Relaxed point defects in ZrScN4MgLi3 (Cm)

Each is one defect in a periodic cell, named by the atoms that it adds and removes. Nearby atoms may have rearranged, and its site needn't be the most stable one. Unless it was free, the lattice is the bulk crystal's, which may come from another functional.

One N vacancy (Li30Mg10N39Sc10Zr10), relaxed in r2SCAN:
99
Lattice="6.2403 8.2342 0.05 6.2403 -8.2342 0.05 17.789 0 -9.9812" pbc="T T T"
Zr 24.09 -4.945 -9.929
Zr 24.09 4.945 -9.929
Li 19.998 -1.683 -9.785
Li 26.117 0 -9.839
Li 19.998 1.683 -9.785
Li 26.208 -3.275 -9.746
Li 26.208 3.275 -9.746
N 22.006 -1.66 -8.864
N 22.006 1.66 -8.864
N 22.026 -4.965 -8.849
N 22.026 4.965 -8.849
N 18.405 -1.634 -8.595
N 18.405 1.634 -8.595
N 24.662 -3.294 -8.544
N 24.669 0 -8.542
N 24.662 3.294 -8.544
Li 18.761 -6.572 -7.459
Li 20.479 -4.958 -7.519
Li 20.455 -1.623 -7.509
Li 14.144 0 -7.54
Li 18.704 0 -7.462
Li 20.455 1.623 -7.509
Li 20.479 4.958 -7.519
Li 18.761 6.572 -7.459
Li 18.812 -3.322 -7.449
Sc 22.738 -3.263 -7.38
Sc 22.756 0 -7.366
Li 18.812 3.322 -7.449
Sc 22.738 3.263 -7.38
Sc 16.564 -1.765 -7.335
Sc 16.564 1.765 -7.335
N 20.713 -3.293 -6.276
N 14.499 -1.643 -6.345
N 20.726 0 -6.275
N 14.499 1.643 -6.345
N 20.713 3.293 -6.276
N 17.16 -6.586 -6
N 17.168 -3.293 -5.987
N 17.15 0 -6.008
N 17.168 3.293 -5.987
N 17.16 6.586 -6
Mg 12.796 -1.64 -5.111
Mg 19.027 0 -5.058
Mg 12.796 1.64 -5.111
Mg 19.03 -3.287 -5.032
Zr 15.205 0 -4.952
Mg 19.03 3.287 -5.032
Zr 15.196 -6.595 -4.933
Zr 15.183 -3.316 -4.909
Zr 15.183 3.316 -4.909
Zr 15.196 6.595 -4.933
Li 17.327 -4.95 -4.762
Li 11.084 0 -4.809
Li 17.327 4.95 -4.762
Li 17.326 -1.646 -4.714
Li 17.326 1.646 -4.714
N 13.116 -6.592 -3.874
N 13.131 -3.283 -3.883
N 13.136 0 -3.889
N 13.131 3.283 -3.883
N 13.116 6.592 -3.874
N 9.54 -3.295 -3.599
N 9.534 0 -3.603
N 9.54 3.295 -3.599
N 15.771 -1.65 -3.54
N 15.771 1.65 -3.54
Li 11.561 -6.583 -2.521
Li 11.561 -3.287 -2.535
Sc 7.588 0 -2.457
Li 11.567 0 -2.547
Li 11.561 3.287 -2.535
Li 11.561 6.583 -2.521
Li 9.878 -4.936 -2.438
Sc 7.613 -3.281 -2.421
Sc 13.862 -1.672 -2.422
Li 9.864 -1.638 -2.44
Li 16.121 0 -2.398
Li 9.864 1.638 -2.44
Sc 13.862 1.672 -2.422
Sc 7.613 3.281 -2.421
Li 9.878 4.936 -2.438
N 5.575 -3.305 -1.338
N 11.829 -1.628 -1.285
N 5.569 0 -1.336
N 11.829 1.628 -1.285
N 5.575 3.305 -1.338
N 8.26 -4.934 -1
N 8.254 -1.651 -1.008
N 2.039 0 -1.046
N 8.254 1.651 -1.008
N 8.26 4.934 -1
Mg 3.891 -3.321 -0.095
Zr 0.181 0 -0.088
Mg 3.894 0 -0.083
Mg 3.891 3.321 -0.095
Zr 6.284 -1.654 0.05
Mg 10.137 -1.612 -0.031
Mg 10.137 1.612 -0.031
Zr 6.284 1.654 0.05
